Relaxed point defects in SiS2 (I-42d)

Each is one defect in a periodic cell, named by the atoms that it adds and removes. Nearby atoms may have rearranged, and its site needn't be the most stable one. Unless it was free, the lattice is the bulk crystal's, which may come from another functional.

One Si vacancy (S40Si19), relaxed in r2SCAN:
59
Lattice="5.5526 0 8.6983 5.5526 -5.5526 -8.6983 0 16.6579 8.6983" pbc="T T T"
S 6.284 -4.814 -7.159
Si 5.409 -3.019 -6.333
S 7.368 -4.26 -3.133
S 3.735 -1.298 -3.089
Si 2.513 0.215 -2.239
S 6.798 -1.184 -1.209
S 3.929 1.274 -1
S 6.958 4.448 -0.941
Si 5.42 0.025 -0.078
Si 5.535 5.696 0.062
S 6.699 1.404 0.949
S 4.284 -1.422 1.022
S 6.698 7.252 0.983
S 9.889 -1.637 1.091
S 4.353 4.287 1.159
S 4.71 10.42 1.501
Si 5.593 2.829 2.105
Si 5.607 8.602 2.269
S 7.056 4.072 3.054
S 4.162 7.296 3.142
S 6.829 -1.551 3.239
S 4.244 1.568 3.196
S 9.757 1.593 3.179
S 1.365 3.778 3.228
S 7.079 9.511 3.475
S 3.982 12.688 3.607
Si 8.419 2.891 4.208
Si 2.85 2.702 4.34
Si 8.38 8.103 4.338
Si 2.768 8.389 4.34
S 7.082 1.604 5.202
S 3.99 4.182 5.381
S 9.609 4.179 5.426
S 7.106 6.779 5.419
S 1.587 6.955 5.402
S 3.937 9.746 5.493
S 1.436 12.556 5.639
Si 8.655 10.925 6.436
Si 2.751 5.527 6.498
Si 8.32 5.453 6.564
Si 2.764 11.166 6.592
S 6.316 -0.689 7.338
S 4.831 0.811 7.267
S 6.961 4.194 7.649
S 9.619 6.764 7.647
S 4.302 12.306 7.554
S 4.165 6.618 7.682
S 7.228 9.87 7.667
Si 5.723 11.085 8.606
Si 5.546 5.365 8.751
S 4.487 9.656 9.611
S 6.837 12.53 9.727
S 6.784 6.77 9.803
Si 5.632 8.284 10.783
Si 5.522 13.845 10.795
S 4.166 12.526 11.803
S 6.953 9.557 11.887
Si 8.118 13.969 13.194
S 4.132 14.961 14.066
